Relaxed structures: P63/mmc Ru(0001) on Fm-3m NaCl(100)

12 cells of Ru(0001) on 5 of NaCl(100), with [11-20] along [001]; the film is strained by +2.8% and −1.1% in the plane and −0.2% along its normal. The learned potential PET-MAD placed the film on the substrate, for up to three pairs of terminations. DFT then relaxed up to 6 Å on each side of the interface, with the rest of the substrate held and the rest of the film rigid, and the same atoms of each slab alone.

The interface (Cl35Na35Ru72), relaxed in r2SCAN+rVV10:
142
Lattice="3.9255 3.9255 0 -11.7764 7.8509 0 0 0 43.2" pbc="T T F"
Cl -1.96 1.96 6.597
Cl -5.885 5.886 6.597
Cl -1.96 5.886 6.597
Cl -9.811 9.811 6.597
Cl -5.885 9.811 6.597
Na -3.922 3.925 6.703
Na 0.003 3.925 6.703
Na -11.773 7.85 6.703
Na -7.848 7.85 6.703
Na -3.922 7.85 6.703
Na -1.952 1.968 9.411
Cl -3.923 3.925 9.442
Cl 0.002 3.925 9.442
Na -5.877 5.893 9.411
Na -1.952 5.893 9.411
Cl -11.774 7.85 9.442
Cl -7.848 7.85 9.442
Cl -3.923 7.85 9.442
Na -9.803 9.819 9.411
Na -5.877 9.819 9.411
Na 0 0 12.209
Cl -1.963 1.963 12.209
Cl 1.963 1.963 12.209
Na -3.925 3.925 12.209
Na 0 3.925 12.209
Cl -5.888 5.888 12.209
Cl -1.963 5.888 12.209
Na -7.851 7.851 12.209
Na -3.926 7.851 12.209
Cl -5.888 9.814 12.209
Cl 0 0 14.985
Na -1.963 1.963 14.985
Na 1.963 1.963 14.985
Cl -3.925 3.925 14.985
Cl 0 3.925 14.985
Na -5.888 5.888 14.985
Na -1.963 5.888 14.985
Cl -7.851 7.851 14.985
Cl -3.926 7.851 14.985
Na -5.888 9.814 14.985
Na 0 0 17.76
Cl -1.963 1.963 17.76
Cl 1.963 1.963 17.76
Na -3.925 3.925 17.76
Na 0 3.925 17.76
Cl -5.888 5.888 17.76
Cl -1.963 5.888 17.76
Na -7.851 7.851 17.76
Na -3.926 7.851 17.76
Cl -5.888 9.814 17.76
Cl 0.003 0.01 20.531
Na -1.975 1.953 20.544
Na 1.969 1.971 20.55
Cl -3.918 3.922 20.514
Cl -0.002 3.907 20.527
Na -5.886 5.895 20.515
Na -1.96 5.889 20.524
Cl -7.876 7.849 20.52
Cl -3.924 7.859 20.511
Na -5.903 9.8 20.536
Cl -5.879 5.917 23.239
Cl -1.984 1.921 23.33
Na -3.943 3.939 23.28
Na -0.015 3.926 23.288
Cl -1.937 5.878 23.263
Na -7.862 7.819 23.285
Na -11.774 7.851 23.287
Na -3.908 7.857 23.283
Cl -5.951 9.79 23.297
Cl 1.989 2 23.37
Ru 2.32 2.452 26.176
Ru -5.517 4.428 26.247
Ru 1.7 5.114 26.192
Ru -0.94 5.747 26.215
Ru -3.546 6.413 26.249
Ru -6.179 7.036 26.225
Ru -6.785 9.69 26.202
Ru 0.401 0.53 26.275
Ru -0.301 3.114 26.267
Ru -2.896 3.801 26.261
Ru -8.795 7.679 26.271
Ru -4.18 9.027 26.265
Ru -3.347 2.277 28.239
Ru 1.237 3.587 28.225
Ru -7.264 8.166 28.25
Ru -7.931 10.773 28.235
Ru -0.725 1.619 28.282
Ru -1.382 4.228 28.282
Ru -3.99 4.891 28.281
Ru -6.617 5.549 28.265
Ru -9.237 6.201 28.276
Ru -2.043 6.852 28.253
Ru -4.652 7.502 28.271
Ru -9.885 8.822 28.276
Ru 0.377 0.509 30.382
Ru 2.34 2.489 30.38
Ru -0.269 3.135 30.385
Ru -2.894 3.784 30.389
Ru -5.512 4.441 30.382
Ru 1.679 5.094 30.377
Ru -0.928 5.754 30.379
Ru -3.549 6.407 30.39
Ru -6.168 7.065 30.387
Ru -8.777 7.716 30.383
Ru -4.203 9.021 30.383
Ru -6.829 9.678 30.383
Ru -0.73 1.627 32.503
Ru -3.347 2.281 32.503
Ru 1.233 3.59 32.503
Ru -1.384 4.244 32.503
Ru -4.001 4.898 32.503
Ru -6.618 5.553 32.503
Ru -9.235 6.207 32.503
Ru -2.038 6.861 32.503
Ru -4.655 7.515 32.503
Ru -7.272 8.169 32.503
Ru -9.889 8.824 32.503
Ru -7.926 10.786 32.503
Ru 0.373 0.525 34.647
Ru 2.336 2.488 34.647
Ru -0.281 3.142 34.647
Ru -2.898 3.796 34.647
Ru -5.515 4.451 34.647
Ru 1.682 5.105 34.647
Ru -0.935 5.759 34.647
Ru -3.552 6.413 34.647
Ru -6.169 7.067 34.647
Ru -8.786 7.722 34.647
Ru -4.206 9.03 34.647
Ru -6.823 9.684 34.647
Ru -0.734 1.63 36.691
Ru -3.351 2.285 36.691
Ru 1.229 3.593 36.691
Ru -1.388 4.247 36.691
Ru -4.005 4.902 36.691
Ru -6.622 5.556 36.691
Ru -9.239 6.21 36.691
Ru -2.042 6.864 36.691
Ru -4.659 7.519 36.691
Ru -7.276 8.173 36.691
Ru -9.893 8.827 36.691
Ru -7.931 10.79 36.691

The strained slab of P63/mmc Ru(0001) alone (Ru72), relaxed in r2SCAN+rVV10:
72
Lattice="3.9255 3.9255 0 -11.7764 7.8509 0 0 0 24" pbc="T T F"
Ru 0.382 0.508 6.789
Ru 2.345 2.471 6.789
Ru -0.272 3.125 6.79
Ru -2.889 3.779 6.79
Ru -5.506 4.433 6.79
Ru 1.691 5.088 6.79
Ru -0.926 5.742 6.79
Ru -3.543 6.396 6.79
Ru -6.16 7.05 6.79
Ru -8.777 7.705 6.79
Ru -4.197 9.013 6.79
Ru -6.814 9.667 6.79
Ru -0.725 1.614 8.812
Ru -3.342 2.268 8.812
Ru 1.238 3.577 8.812
Ru -1.379 4.231 8.812
Ru -3.996 4.885 8.812
Ru -6.613 5.539 8.812
Ru -9.23 6.194 8.812
Ru -2.033 6.848 8.812
Ru -4.65 7.502 8.812
Ru -7.267 8.156 8.812
Ru -9.884 8.81 8.812
Ru -7.921 10.773 8.812
Ru 0.38 0.511 10.931
Ru 2.342 2.474 10.931
Ru -0.275 3.128 10.931
Ru -2.892 3.782 10.931
Ru -5.509 4.436 10.931
Ru 1.688 5.091 10.931
Ru -0.929 5.745 10.931
Ru -3.546 6.399 10.931
Ru -6.163 7.053 10.931
Ru -8.78 7.708 10.931
Ru -4.2 9.016 10.931
Ru -6.817 9.671 10.931
Ru -0.725 1.618 13.053
Ru -3.341 2.273 13.053
Ru 1.238 3.581 13.053
Ru -1.379 4.235 13.053
Ru -3.996 4.89 13.053
Ru -6.613 5.544 13.053
Ru -9.23 6.198 13.053
Ru -2.033 6.852 13.053
Ru -4.65 7.507 13.053
Ru -7.267 8.161 13.053
Ru -9.884 8.815 13.053
Ru -7.921 10.778 13.053
Ru 0.379 0.516 15.197
Ru 2.341 2.479 15.197
Ru -0.276 3.134 15.197
Ru -2.892 3.788 15.197
Ru -5.51 4.442 15.197
Ru 1.687 5.096 15.197
Ru -0.93 5.75 15.197
Ru -3.547 6.405 15.197
Ru -6.164 7.059 15.197
Ru -8.781 7.713 15.197
Ru -4.201 9.022 15.197
Ru -6.818 9.676 15.197
Ru -0.729 1.622 17.241
Ru -3.345 2.276 17.241
Ru 1.234 3.585 17.241
Ru -1.383 4.239 17.241
Ru -4 4.893 17.241
Ru -6.617 5.547 17.241
Ru -9.234 6.201 17.241
Ru -2.037 6.856 17.241
Ru -4.654 7.51 17.241
Ru -7.271 8.164 17.241
Ru -9.888 8.818 17.241
Ru -7.925 10.781 17.241
